Relaxed structures from a DFT study of the coincidence interface of tetragonal MoSi2(110) with β-Si3N4(0001)

They can include metastable forms and reference structures, such as a clean host or a free molecule. Learned potentials proposed many of the starting structures, and made any amorphous part.

A slab (Mo12N32Si48), relaxed in r2SCAN with the first 14 atoms held:
92
Lattice="6.7653 3.9183 0 -6.7868 3.9183 0 0 0 31.8468" pbc="T T F"
Si 1.556 2.278 24.394
N -0.219 2.466 24.394
N -4.546 2.869 24.394
N 2.248 3.918 24.394
Si 4.013 4.135 24.394
Si 1.174 5.342 24.394
N -2.044 6.42 24.394
N 2.023 1.417 25.847
Si -1.196 2.495 25.847
Si -4.035 3.702 25.847
N -2.269 3.918 25.847
N 4.524 4.968 25.847
N 0.197 5.371 25.847
Si -1.578 5.558 25.847
Si 0.889 0.898 6.87
Si -1.43 2.173 6.879
Si 3.087 2.172 6.861
Mo -3.661 3.492 6.949
Mo 5.371 3.496 6.941
Si -1.379 4.815 6.889
Si 3.134 4.818 6.892
Si 0.818 6.087 6.877
Mo 0.853 3.497 6.953
Si -0.282 0.218 9.121
Mo -2.523 1.533 9.127
Mo 1.996 1.537 9.108
Si -4.779 2.845 9.107
Si -0.257 2.849 9.116
Si 4.261 2.856 9.096
Si -2.545 4.138 9.129
Si 1.967 4.142 9.138
Mo -0.278 5.461 9.126
Si 0.856 0.877 11.342
Si 3.13 2.204 11.342
Mo -3.659 3.498 11.333
Mo 0.853 3.507 11.334
Si -1.405 2.191 11.423
Mo 5.369 3.496 11.367
Si -1.37 4.803 11.405
Si 3.099 4.815 11.441
Si 0.849 6.097 11.482
Mo 1.985 1.532 13.437
Si -0.324 0.386 13.519
Si -2.515 4.112 13.509
Mo -2.59 1.527 13.585
Si 2.006 4.015 13.735
Mo -0.262 5.495 13.673
Si 4.228 2.656 13.85
Si -5.012 3.149 14.144
Si -0.387 2.841 14.188
N -1.973 6.533 15.656
Si 1.618 2.219 15.776
N -4.508 2.727 15.784
N 2.289 3.924 15.79
Si 4.11 4.252 15.78
Si 1.142 5.267 15.821
N -0.091 2.562 15.91
N -2.255 3.946 17.053
Si -1.573 5.572 17.099
N 2.072 1.384 17.234
Si -1.182 2.55 17.212
Si -3.989 3.706 17.163
N 0.171 5.38 17.239
N 4.561 5.029 17.253
Si 1.548 2.292 18.641
N -4.507 2.867 18.62
N 2.257 3.922 18.59
Si 4.021 4.119 18.639
Si 1.208 5.357 18.646
N -2.045 6.418 18.584
N -0.211 2.499 18.665
N -2.262 3.925 20.04
Si -1.554 5.55 20.043
N 2.02 1.425 20.075
Si -1.216 2.492 20.088
Si -4.022 3.733 20.068
N 4.528 4.959 20.078
N 0.213 5.388 20.069
Si 1.533 2.301 21.512
N -0.231 2.479 21.527
N -4.526 2.88 21.511
N 2.247 3.921 21.493
Si 4.008 4.101 21.509
Si 1.208 5.356 21.509
N -2.042 6.404 21.499
N 2.018 1.428 22.929
N 4.518 4.956 22.929
N 0.21 5.374 22.926
Si -1.233 2.481 22.966
Si -4.031 3.744 22.96
N -2.269 3.92 22.981
Si -1.546 5.539 22.953

A slab (Mo12N32Si48), relaxed in r2SCAN with the first 14 atoms held:
92
Lattice="6.7653 3.9183 0 -6.7868 3.9183 0 0 0 31.8468" pbc="T T F"
Si 1.556 2.278 24.394
N -0.219 2.466 24.394
N -4.546 2.869 24.394
N 2.248 3.918 24.394
Si 4.013 4.135 24.394
Si 1.174 5.342 24.394
N -2.044 6.42 24.394
N 2.023 1.417 25.847
Si -1.196 2.495 25.847
Si -4.035 3.702 25.847
N -2.269 3.918 25.847
N 4.524 4.968 25.847
N 0.197 5.371 25.847
Si -1.578 5.558 25.847
Si 1.136 0.769 6.703
Si -1.179 2.044 6.706
Si 3.333 2.044 6.695
Si -1.133 4.686 6.701
Si 3.385 4.689 6.713
Si 1.065 5.959 6.695
Mo -3.412 3.367 6.771
Mo 1.1 3.364 6.776
Mo 5.619 3.368 6.77
Mo -2.28 1.408 8.945
Mo 2.243 1.407 8.939
Si -4.53 2.718 8.925
Si 4.502 2.722 8.928
Mo -0.028 5.329 8.938
Si -0.031 0.095 8.959
Si -0.012 2.719 8.951
Si -2.294 4.012 8.96
Si 2.216 4.01 8.962
Mo -3.411 3.376 11.145
Mo 1.096 3.363 11.147
Si 1.116 0.752 11.238
Si -1.163 2.059 11.247
Si 3.368 2.078 11.216
Mo 5.623 3.372 11.15
Si -1.141 4.685 11.243
Si 1.111 5.977 11.215
Si 3.342 4.672 11.29
Si -0.154 0.155 13.377
Mo -2.382 1.375 13.435
Mo 2.214 1.422 13.372
Si -2.305 3.979 13.367
Mo 0.059 5.347 13.39
Si 2.192 3.882 13.752
Si -0.197 2.692 14.033
Si -2.179 6.325 14.087
Si -4.836 3.086 14.199
Si 1.652 2.154 15.748
N 2.241 3.899 15.716
N -0.088 2.471 15.801
Si 4.033 4.249 15.789
Si 1.046 5.253 15.78
N -2.137 6.535 15.844
N -4.604 2.71 15.872
N -2.27 3.918 17.042
Si -1.181 2.53 17.149
N 2.068 1.362 17.235
Si -4.009 3.672 17.188
N 4.527 5.04 17.242
N 0.129 5.324 17.244
Si -1.615 5.554 17.166
Si 1.541 2.282 18.626
N -0.219 2.483 18.622
N -4.529 2.852 18.645
N 2.249 3.912 18.57
Si 4.012 4.116 18.636
Si 1.189 5.338 18.636
N -2.057 6.412 18.634
N -2.27 3.919 20.041
N 2.011 1.42 20.071
Si -1.219 2.488 20.061
Si -4.033 3.726 20.074
N 4.524 4.956 20.073
N 0.208 5.369 20.076
Si -1.557 5.542 20.068
Si 1.529 2.299 21.504
N -0.235 2.477 21.511
N -4.531 2.878 21.52
N 2.249 3.917 21.491
Si 4.01 4.1 21.507
Si 1.208 5.349 21.509
N -2.041 6.402 21.516
N 2.014 1.428 22.928
N 4.519 4.956 22.929
N 0.211 5.368 22.93
Si -1.232 2.48 22.957
Si -4.033 3.744 22.96
N -2.269 3.919 22.984
Si -1.544 5.536 22.959

A slab (Mo13N32Si50), relaxed in r2SCAN with the first 14 atoms held:
95
Lattice="6.7653 3.9183 0 -6.7868 3.9183 0 0 0 31.8468" pbc="T T F"
Si 1.556 2.278 24.394
N -0.219 2.466 24.394
N -4.546 2.869 24.394
N 2.248 3.918 24.394
Si 4.013 4.135 24.394
Si 1.174 5.342 24.394
N -2.044 6.42 24.394
N 2.023 1.417 25.847
Si -1.196 2.495 25.847
Si -4.035 3.702 25.847
N -2.269 3.918 25.847
N 4.524 4.968 25.847
N 0.197 5.371 25.847
Si -1.578 5.558 25.847
Si -1.242 1.732 6.085
Si -5.706 4.383 6.087
Si -1.189 4.383 6.056
Si 3.33 4.381 6.069
Si -3.516 5.653 6.088
Si 0.998 5.65 6.059
Mo -3.473 3.055 6.173
Mo 1.038 3.051 6.19
Mo -1.234 6.981 6.192
Si -0.06 2.411 8.339
Si -2.367 3.7 8.29
Si 2.159 3.699 8.301
Si -2.342 6.336 8.334
Si 2.174 6.331 8.293
Si -0.118 7.625 8.317
Mo -4.604 5.006 8.402
Mo -0.096 5.028 8.368
Mo 4.418 5.015 8.396
Si -1.181 4.383 10.533
Si -1.217 1.731 10.589
Mo -3.491 3.046 10.625
Mo 1.034 3.052 10.585
Si -5.735 4.349 10.645
Si 3.29 4.365 10.629
Si 1.006 5.637 10.577
Si -3.512 5.697 10.661
Mo -1.237 6.976 10.682
Si -2.303 3.799 12.559
Si 0.068 2.285 12.669
Si 2.083 6.206 12.687
Si 4.357 2.607 12.878
Mo -4.586 5.033 12.976
Mo -0.076 4.974 12.965
Mo 4.454 5.098 12.996
Si -0.123 7.602 12.982
Si 2.151 3.72 13.414
Si -1.063 2.906 14.494
Si -3.677 3.073 14.536
Mo -2.259 4.945 14.746
N 2.209 3.841 15.391
Si 1.56 2.094 15.581
Si 4.061 4.174 15.608
Si 1.007 5.268 15.634
N -0.15 2.415 15.866
N 2.166 6.564 15.91
N -2.128 6.516 15.96
N -2.287 3.96 17.028
N 1.995 1.365 17.147
Si -1.215 2.466 17.217
Si -4.086 3.68 17.206
N 4.476 5.005 17.157
N 0.163 5.319 17.197
Si -1.56 5.608 17.285
N 2.237 3.896 18.507
Si 1.519 2.275 18.581
N -0.248 2.465 18.647
Si 3.993 4.117 18.598
Si 1.198 5.327 18.61
N -4.543 2.861 18.659
N -2.036 6.434 18.707
N 2.002 1.427 20.036
N -2.275 3.923 20.031
N 4.494 4.962 20.048
Si -1.239 2.481 20.088
Si -4.042 3.736 20.086
N 0.217 5.354 20.058
Si -1.545 5.541 20.116
Si 1.524 2.298 21.492
N -0.242 2.47 21.513
N -4.536 2.882 21.518
N 2.247 3.913 21.466
Si 4.005 4.1 21.501
Si 1.211 5.347 21.504
N -2.036 6.406 21.534
N 2.012 1.429 22.913
N 4.513 4.957 22.918
N 0.213 5.364 22.92
Si -1.234 2.478 22.97
Si -4.035 3.745 22.969
N -2.27 3.919 22.976
Si -1.541 5.535 22.978

A slab (Mo13N32Si50), relaxed in r2SCAN with the first 14 atoms held:
95
Lattice="6.7653 3.9183 0 -6.7868 3.9183 0 0 0 31.8468" pbc="T T F"
Si 1.556 2.278 24.394
N -0.219 2.466 24.394
N -4.546 2.869 24.394
N 2.248 3.918 24.394
Si 4.013 4.135 24.394
Si 1.174 5.342 24.394
N -2.044 6.42 24.394
N 2.023 1.417 25.847
Si -1.196 2.495 25.847
Si -4.035 3.702 25.847
N -2.269 3.918 25.847
N 4.524 4.968 25.847
N 0.197 5.371 25.847
Si -1.578 5.558 25.847
Si -0.731 2.37 5.494
Si 3.786 2.372 5.489
Si -3.052 3.642 5.489
Si 1.466 3.644 5.499
Si 5.983 3.644 5.494
Si 1.517 6.291 5.488
Mo 1.501 1.047 5.563
Mo -0.768 4.967 5.559
Mo 3.75 4.967 5.569
Si 0.388 0.405 7.73
Si -1.901 1.694 7.735
Si 2.612 1.694 7.718
Mo -4.151 3.007 7.748
Mo 4.883 3.007 7.746
Si -1.88 4.32 7.72
Si 2.637 4.323 7.737
Si 0.345 5.609 7.717
Mo 0.366 3.006 7.751
Mo 1.491 1.06 9.987
Si 3.765 2.355 10.01
Si -3.027 3.664 10.004
Si 1.488 3.655 10.018
Si 5.993 3.651 10.021
Mo -0.77 4.966 9.966
Mo 3.761 4.963 9.997
Si 1.495 6.272 9.999
Si -0.767 2.358 10.065
Si 0.414 0.316 12.203
Mo -4.173 3.032 12.165
Mo 0.353 3.005 12.205
Mo 4.942 2.961 12.221
Si 0.379 5.551 12.23
Si 2.681 1.698 12.252
Si -1.891 4.309 12.254
Si 2.596 4.33 12.25
Si -2.049 1.737 12.439
Mo -0.559 1.199 14.298
Si -5.039 3.986 14.383
Si -0.774 6.515 14.518
N 2.261 3.97 15.533
Si 1.577 2.314 15.748
Si 4.091 4.177 15.666
Si 1.152 5.408 15.719
N -0.162 2.395 15.843
N -4.635 2.956 15.778
N -1.991 6.45 15.8
N -2.26 3.915 17.106
N 2.107 1.478 17.204
Si -1.238 2.484 17.192
Si -4.011 3.756 17.183
N 4.468 4.993 17.2
N 0.209 5.319 17.204
Si -1.553 5.52 17.199
Si 1.531 2.31 18.633
N -0.237 2.463 18.637
N -4.537 2.896 18.62
N 2.247 3.924 18.595
Si 4.005 4.102 18.622
Si 1.213 5.356 18.63
N -2.031 6.406 18.634
N 2.013 1.432 20.065
Si -1.227 2.482 20.078
Si -4.03 3.739 20.072
N -2.267 3.921 20.059
N 4.516 4.952 20.064
N 0.217 5.375 20.065
Si -1.548 5.542 20.077
Si 1.53 2.301 21.507
N -0.236 2.474 21.518
N -4.531 2.882 21.513
N 2.248 3.918 21.496
Si 4.008 4.1 21.505
Si 1.21 5.351 21.506
N -2.039 6.405 21.517
N 2.015 1.427 22.927
N 4.517 4.957 22.927
N 0.211 5.369 22.926
Si -1.233 2.48 22.962
Si -4.032 3.744 22.961
N -2.269 3.92 22.987
Si -1.544 5.536 22.962

A slab (Mo14N32Si52), relaxed in r2SCAN with the first 14 atoms held:
98
Lattice="6.7653 3.9183 0 -6.7868 3.9183 0 0 0 31.8468" pbc="T T F"
Si 1.556 2.278 24.394
N -0.219 2.466 24.394
N -4.546 2.869 24.394
N 2.248 3.918 24.394
Si 4.013 4.135 24.394
Si 1.174 5.342 24.394
N -2.044 6.42 24.394
N 2.023 1.417 25.847
Si -1.196 2.495 25.847
Si -4.035 3.702 25.847
N -2.269 3.918 25.847
N 4.524 4.968 25.847
N 0.197 5.371 25.847
Si -1.578 5.558 25.847
Si -0.821 2.433 5.374
Si 3.695 2.434 5.378
Si -3.145 3.706 5.375
Si 1.373 3.704 5.378
Si 5.893 3.706 5.386
Si 1.426 6.354 5.374
Mo 1.41 1.11 5.463
Mo -0.86 5.029 5.454
Mo 3.66 5.029 5.453
Si 0.3 0.468 7.627
Si -1.994 1.752 7.607
Si 2.525 1.757 7.617
Mo -4.242 3.066 7.643
Mo 0.276 3.07 7.646
Mo 4.792 3.072 7.646
Si -1.972 4.387 7.607
Si 2.548 4.381 7.605
Si 0.251 5.672 7.603
Mo 1.42 1.109 9.907
Si -0.849 2.421 9.895
Si 3.668 2.416 9.946
Si -3.131 3.724 9.886
Si 1.407 3.718 9.885
Si 5.916 3.705 9.91
Mo -0.868 5.033 9.88
Mo 3.663 5.027 9.883
Si 1.398 6.336 9.878
Si 0.332 0.419 12.114
Si -2.038 1.747 12.103
Mo -4.242 3.041 12.129
Mo 0.238 3.096 12.066
Si -1.985 4.331 12.083
Si 2.507 4.382 12.126
Si 0.312 5.624 12.112
Mo 4.842 3.031 12.16
Si 2.505 1.916 12.303
Mo -0.851 1.189 14.156
Si -3.085 2.594 14.277
Si -0.78 3.714 14.289
Si -5.274 4.053 14.304
Mo -2.97 5.075 14.27
Si -0.844 6.518 14.449
N 2.267 3.961 15.598
Si 1.622 2.283 15.671
N -4.512 2.817 15.699
Si 4.064 4.189 15.698
Si 1.114 5.32 15.706
N -0.152 2.656 15.767
N -2.099 6.41 15.814
N -2.294 3.92 17.076
N 1.988 1.412 17.18
Si -1.213 2.5 17.179
Si -4.05 3.728 17.18
N 4.529 4.983 17.215
N 0.189 5.368 17.207
Si -1.567 5.535 17.222
Si 1.518 2.3 18.621
N -0.243 2.493 18.628
N -4.54 2.877 18.617
N 2.248 3.915 18.572
Si 4.01 4.107 18.634
Si 1.204 5.344 18.632
N -2.051 6.402 18.645
N -2.276 3.921 20.037
N 2.001 1.427 20.051
Si -1.233 2.486 20.08
Si -4.039 3.737 20.073
N 4.517 4.953 20.066
N 0.212 5.37 20.062
Si -1.553 5.539 20.09
Si 1.526 2.3 21.505
N -0.239 2.478 21.51
N -4.534 2.88 21.506
N 2.247 3.916 21.481
Si 4.006 4.1 21.512
Si 1.208 5.349 21.509
N -2.042 6.403 21.518
N 2.013 1.426 22.917
N 4.517 4.958 22.922
N 0.21 5.369 22.921
Si -1.232 2.481 22.968
Si -4.034 3.742 22.966
N -2.27 3.919 22.974
Si -1.546 5.536 22.971

A periodic cell (Mo18N32Si60), relaxed in r2SCAN with the first 23 atoms held:
110
Lattice="6.7653 3.9183 0 -6.7868 3.9183 0 -1.0811 -1.0037 25.6823" pbc="T T T"
Si -1.495 2.005 0.774
Si 2.824 2.271 0.803
Si 0.941 5.972 0.994
Si -1.413 4.756 1.172
Mo -3.772 3.502 1.306
Si 0.759 0.897 1.444
Mo 5.305 3.437 1.433
Mo 0.748 3.453 1.518
Si 3.086 4.744 1.477
N 4.633 2.502 23.339
N -4.623 2.764 23.33
Si -2.852 0.198 23.41
Si 1.504 2.248 23.417
N -0.237 2.461 23.353
N 2.167 3.876 23.538
Si 1.093 5.274 23.474
N -2.298 1.153 24.715
N 2.047 1.276 24.738
Si -1.153 2.476 24.832
Si -4.085 3.576 24.753
N -2.33 3.887 24.836
Si -1.728 5.633 24.827
N 0.05 5.395 24.886
Si -2.643 4.1 3.502
Si -0.383 0.177 3.585
Si -4.884 2.808 3.582
Si -0.383 2.793 3.637
Si 4.152 2.781 3.594
Si 1.891 4.1 3.635
Mo -0.377 5.404 3.645
Mo -2.632 1.503 3.671
Mo 1.892 1.48 3.663
Si 0.774 0.839 5.848
Si -1.494 4.761 5.845
Si -1.503 2.144 5.893
Si 3.02 2.14 5.872
Mo 0.757 3.447 5.9
Mo 5.274 3.449 5.887
Mo -3.755 3.452 5.884
Si 3.023 4.765 5.861
Si 0.741 6.055 5.861
Mo -2.62 1.486 8.132
Mo 1.899 1.491 8.115
Si -4.881 2.797 8.128
Si -0.357 2.801 8.146
Si 4.162 2.807 8.126
Si -2.635 4.096 8.148
Mo -0.372 5.415 8.124
Si -0.372 0.172 8.151
Si 1.878 4.102 8.169
Si 0.765 0.833 10.356
Si -1.505 2.143 10.435
Si 3.031 2.155 10.352
Mo 5.273 3.448 10.388
Mo -3.754 3.451 10.353
Mo 0.755 3.462 10.356
Si -1.462 4.759 10.416
Si 3.009 4.771 10.453
Si 0.75 6.049 10.488
Si -0.412 0.333 12.537
Mo 1.894 1.488 12.452
Si -2.61 4.07 12.524
Mo -2.685 1.482 12.606
Si 1.905 3.973 12.738
Mo -0.354 5.449 12.693
Si 4.137 2.615 12.85
Si -5.09 3.095 13.138
Si -0.468 2.788 13.19
N 4.736 2.563 14.663
Si 1.533 2.173 14.788
N -4.588 2.675 14.784
N 2.205 3.873 14.816
Si 4.023 4.196 14.793
Si 1.059 5.216 14.834
N -0.178 2.513 14.915
N -2.338 3.896 16.062
Si -1.653 5.522 16.104
N 1.988 1.334 16.245
Si -1.267 2.499 16.216
Si -4.074 3.656 16.163
N -2.289 1.059 16.265
N 0.091 5.328 16.257
N 4.663 2.451 17.59
N -4.593 2.818 17.622
N 2.175 3.872 17.618
Si 1.465 2.243 17.652
N -0.293 2.448 17.668
Si 3.94 4.069 17.652
Si 1.126 5.305 17.666
N -2.345 3.875 19.047
Si -1.634 5.5 19.045
N -2.321 0.995 19.089
N 1.944 1.379 19.089
Si -1.295 2.444 19.087
Si -4.106 3.684 19.062
N 0.133 5.33 19.098
Si 1.46 2.25 20.529
N -0.305 2.429 20.519
N 4.673 2.446 20.492
N -4.619 2.832 20.499
N 2.17 3.873 20.549
Si 3.935 4.063 20.525
Si 1.119 5.304 20.549
N -2.33 1.012 21.946
Si -4.109 3.679 21.935
Si -1.638 5.505 21.945
N 1.961 1.383 21.955
Si -1.289 2.447 21.961
N -2.347 3.877 21.989
N 0.123 5.312 21.991

A slab (Mo18N32Si60), relaxed in r2SCAN with the first 23 atoms held:
110
Lattice="6.7653 3.9183 0 -6.7868 3.9183 0 0 0 37.2093" pbc="T T F"
N -0.237 2.461 15.19
N -4.623 2.764 15.167
Si 3.913 4.116 15.247
N -2.154 6.42 15.176
Si 1.504 2.248 15.254
Si 1.093 5.274 15.31
N 2.167 3.876 15.375
N 2.047 1.276 16.575
Si -4.085 3.576 16.59
N 4.467 5.071 16.552
Si -1.153 2.476 16.669
N -2.33 3.887 16.673
N 0.05 5.395 16.722
Si -1.728 5.633 16.664
Si 1.743 1.267 18.322
Si 4.189 4.92 18.293
Si -0.14 4.968 18.513
Si -2.494 3.752 18.691
Mo 1.912 6.417 18.825
Mo -0.333 2.449 19.037
Si 2.005 3.74 18.997
Si 6.443 3.812 18.964
Mo -2.563 6.352 18.952
N 2.169 3.865 6.398
N -0.301 2.462 6.598
N -4.591 2.794 6.598
N -2.16 6.347 6.602
Si 1.282 2.415 6.834
Si 3.868 3.82 6.835
Si 1.354 5.357 6.841
Si -1.312 2.445 7.945
Si -4.104 3.681 7.943
Si -1.638 5.478 7.947
N 1.976 1.415 8.036
N -2.352 3.868 7.972
N 4.381 4.923 8.036
N 0.143 5.254 8.045
N 2.169 3.865 9.443
Si 1.424 2.239 9.503
N -0.336 2.394 9.462
N -4.634 2.861 9.462
Si 3.951 4.033 9.503
Si 1.13 5.323 9.513
N -2.081 6.351 9.464
N 1.94 1.385 10.923
Si -1.308 2.44 10.9
Si -4.111 3.686 10.896
N -2.352 3.869 10.915
N 4.431 4.909 10.921
N 0.135 5.305 10.939
Si -1.632 5.485 10.902
N -0.31 2.423 12.342
N -4.625 2.833 12.339
N -2.109 6.362 12.342
Si 1.453 2.25 12.366
N 2.172 3.87 12.388
Si 3.936 4.057 12.364
Si 1.123 5.3 12.389
N 1.958 1.382 13.791
Si -1.289 2.447 13.79
Si -4.109 3.678 13.77
N -2.347 3.876 13.836
N 4.435 4.931 13.783
N 0.124 5.306 13.831
Si -1.637 5.502 13.787
Si -3.728 3.095 21.022
Si 3.069 1.777 21.11
Si 5.297 3.089 21.105
Si 0.798 5.723 21.098
Mo 0.808 0.474 21.188
Si -1.467 1.789 21.152
Si 0.805 3.096 21.153
Mo -1.462 4.4 21.17
Mo 3.048 4.417 21.193
Si 1.934 1.136 23.396
Mo -0.327 2.442 23.426
Mo 4.188 2.445 23.419
Si -2.578 3.758 23.355
Si 1.942 3.761 23.372
Si 6.458 3.755 23.367
Si -0.344 5.051 23.376
Si 4.179 5.056 23.408
Mo 1.925 6.366 23.412
Si -3.719 3.097 25.643
Si 0.803 5.716 25.645
Mo 0.811 0.487 25.666
Si -1.444 1.798 25.658
Si 3.074 1.797 25.653
Si 0.8 3.098 25.656
Si 5.317 3.094 25.652
Mo -1.457 4.406 25.663
Mo 3.059 4.405 25.668
Si 1.923 1.13 27.935
Mo -0.324 2.447 27.909
Mo 4.194 2.446 27.908
Si -2.57 3.762 27.935
Si 1.948 3.762 27.939
Si 6.465 3.762 27.937
Si -0.347 5.049 27.933
Si 4.17 5.05 27.936
Mo 1.925 6.365 27.906
Mo 0.811 0.487 30.099
Mo -1.459 4.406 30.099
Mo 3.059 4.405 30.099
Si -1.423 1.81 30.171
Si 3.094 1.809 30.169
Si -3.742 3.083 30.17
Si 0.775 3.083 30.172
Si 5.293 3.083 30.171
Si 0.825 5.728 30.167

A slab (Mo18N32Si60), relaxed in r2SCAN with the first 23 atoms held:
110
Lattice="6.7653 3.9183 0 -6.7868 3.9183 0 0 0 36.7182" pbc="T T F"
N -0.237 2.461 17.402
N -4.623 2.764 17.379
N -2.154 6.42 17.387
Si 1.504 2.248 17.466
Si 3.913 4.116 17.459
Si 1.093 5.274 17.522
N 2.167 3.876 17.587
N 2.047 1.276 18.787
Si -4.085 3.576 18.802
N 4.467 5.071 18.764
Si -1.153 2.476 18.881
N -2.33 3.887 18.885
N 0.05 5.395 18.934
Si -1.728 5.633 18.875
Si 1.743 1.267 20.533
Si 4.189 4.92 20.505
Si -0.14 4.968 20.725
Si -2.494 3.752 20.903
Mo 1.912 6.417 21.037
Mo -0.333 2.449 21.249
Si 2.005 3.74 21.208
Si 6.443 3.812 21.175
Mo -2.563 6.352 21.164
Si 6.68 3.928 6.104
Mo 2.028 1.374 6.332
Si -2.364 4.221 6.296
Mo 4.397 4.808 6.352
Mo 0.152 5.256 6.387
Si 2.146 3.821 6.922
Si -0.704 2.473 7.229
Si -4.905 3.154 7.319
Si -1.759 6.449 7.296
Si 1.542 2.082 8.744
N 2.161 3.838 8.781
Si 3.97 4.225 8.787
Si 0.944 5.213 8.794
N -0.194 2.407 8.888
N 2.042 6.605 8.944
N -2.142 6.523 8.959
N -2.359 3.872 10.116
Si -1.28 2.475 10.237
N 1.98 1.326 10.257
Si -4.103 3.632 10.252
N 4.414 5.004 10.28
N 0.057 5.25 10.292
Si -1.68 5.498 10.257
N 2.167 3.861 11.638
Si 1.461 2.236 11.669
N -0.303 2.427 11.686
N -4.624 2.809 11.701
Si 3.927 4.07 11.681
Si 1.108 5.282 11.695
N -2.133 6.366 11.704
N 1.936 1.378 13.12
Si -1.301 2.437 13.12
Si -4.118 3.678 13.122
N -2.353 3.869 13.102
N 4.436 4.911 13.125
N 0.128 5.307 13.146
Si -1.636 5.493 13.13
Si 1.458 2.247 14.565
N -0.308 2.424 14.556
N -4.627 2.83 14.558
N 2.172 3.87 14.59
Si 3.936 4.062 14.569
Si 1.119 5.296 14.594
N -2.112 6.364 14.562
N 1.958 1.384 15.998
Si -1.289 2.446 16.004
Si -4.111 3.68 15.985
N -2.347 3.876 16.041
N 4.434 4.931 15.992
N 0.125 5.305 16.042
Si -1.635 5.502 16.003
Si -3.728 3.094 23.234
Si 5.297 3.089 23.317
Si -3.719 5.694 23.319
Si 0.797 5.722 23.308
Mo 0.808 0.473 23.401
Si -1.467 1.788 23.361
Si 0.805 3.095 23.365
Mo -1.462 4.4 23.383
Mo 3.048 4.417 23.406
Si 1.938 1.137 25.605
Mo -0.326 2.442 25.635
Mo 4.189 2.445 25.629
Si -2.581 3.756 25.564
Si 1.939 3.759 25.582
Si 6.456 3.753 25.576
Si -0.34 5.053 25.587
Si 4.183 5.058 25.618
Mo 1.925 6.365 25.622
Mo 0.811 0.487 27.859
Si -1.434 1.802 27.887
Si 3.084 1.801 27.882
Si -3.728 3.091 27.872
Si 0.791 3.092 27.886
Si 5.309 3.088 27.881
Mo -1.458 4.405 27.856
Mo 3.059 4.404 27.862
Si 0.813 5.72 27.873
Mo -0.323 2.447 30.05
Mo 4.196 2.444 30.048
Mo 1.925 6.365 30.043
Si 1.911 1.123 30.113
Si -2.558 3.768 30.114
Si 1.961 3.769 30.12
Si 6.478 3.768 30.116
Si -0.357 5.042 30.11
Si 4.158 5.042 30.116

A slab (Mo18N32Si60, net moment 1 μB), relaxed in r2SCAN with the first 23 atoms held:
110
Lattice="6.7653 3.9183 0 -6.7868 3.9183 0 0 0 36.7182" pbc="T T F"
N -0.237 2.461 17.402
N -4.623 2.764 17.379
N -2.154 6.42 17.387
Si 1.504 2.248 17.466
Si 3.913 4.116 17.459
Si 1.093 5.274 17.522
N 2.167 3.876 17.587
N 2.047 1.276 18.787
Si -4.085 3.576 18.802
N 4.467 5.071 18.764
Si -1.153 2.476 18.881
N -2.33 3.887 18.885
N 0.05 5.395 18.934
Si -1.728 5.633 18.875
Si 1.743 1.267 20.533
Si 4.189 4.92 20.505
Si -0.14 4.968 20.725
Si -2.494 3.752 20.903
Mo 1.912 6.417 21.037
Mo -0.333 2.449 21.249
Si 2.005 3.74 21.208
Si 6.443 3.812 21.175
Mo -2.563 6.352 21.164
Si 6.68 3.934 6.104
Mo 2.028 1.383 6.335
Si -2.347 4.25 6.268
Mo 4.381 4.801 6.354
Mo 0.155 5.26 6.389
Si 2.136 3.819 6.928
Si -0.694 2.484 7.215
Si -4.908 3.151 7.311
Si -1.77 6.442 7.292
Si 1.536 2.085 8.749
N 2.156 3.839 8.788
Si 3.964 4.22 8.794
Si 0.944 5.217 8.795
N -0.199 2.408 8.883
N 2.047 6.606 8.939
N -2.141 6.524 8.959
N -2.359 3.873 10.117
Si -1.281 2.475 10.235
Si -4.103 3.633 10.25
N 1.977 1.326 10.258
N 4.412 5.005 10.281
N 0.058 5.254 10.293
Si -1.68 5.499 10.258
N 2.167 3.861 11.64
Si 1.459 2.236 11.67
N -0.304 2.427 11.684
N -4.624 2.809 11.699
Si 3.926 4.07 11.683
Si 1.108 5.283 11.696
N -2.133 6.366 11.704
N 1.936 1.377 13.12
Si -1.301 2.438 13.119
Si -4.119 3.678 13.121
N -2.353 3.869 13.102
N 4.436 4.912 13.126
N 0.128 5.308 13.146
Si -1.637 5.493 13.131
Si 1.457 2.247 14.566
N -0.308 2.424 14.555
N -4.627 2.83 14.557
N 2.172 3.87 14.59
Si 3.936 4.062 14.569
Si 1.118 5.297 14.595
N -2.112 6.365 14.562
N 1.958 1.384 15.998
Si -1.289 2.446 16.004
Si -4.111 3.68 15.985
N -2.347 3.876 16.041
N 4.434 4.931 15.992
N 0.125 5.305 16.042
Si -1.636 5.502 16.004
Si -3.725 3.096 23.233
Si 3.07 1.778 23.32
Si 5.299 3.09 23.317
Si 0.8 5.724 23.309
Mo 0.81 0.475 23.4
Si -1.465 1.79 23.363
Si 0.807 3.096 23.364
Mo -1.459 4.402 23.383
Mo 3.05 4.418 23.406
Si 1.941 1.139 25.605
Mo -0.324 2.444 25.636
Mo 4.192 2.446 25.629
Si -2.578 3.758 25.563
Si 1.941 3.76 25.581
Si 6.458 3.754 25.576
Si -0.337 5.055 25.587
Si 4.185 5.06 25.618
Mo 1.928 6.367 25.621
Mo 0.813 0.488 27.859
Si -1.432 1.804 27.887
Si 3.086 1.802 27.882
Si -3.726 3.092 27.872
Si 0.793 3.093 27.886
Si 5.311 3.089 27.881
Mo -1.455 4.406 27.856
Mo 3.062 4.405 27.862
Si 0.815 5.722 27.873
Mo 4.198 2.445 30.048
Mo 1.927 6.366 30.042
Si 1.914 1.124 30.113
Mo -0.321 2.448 30.05
Si -2.556 3.769 30.114
Si 1.963 3.77 30.12
Si 6.48 3.769 30.116
Si -0.355 5.044 30.109
Si 4.161 5.043 30.116
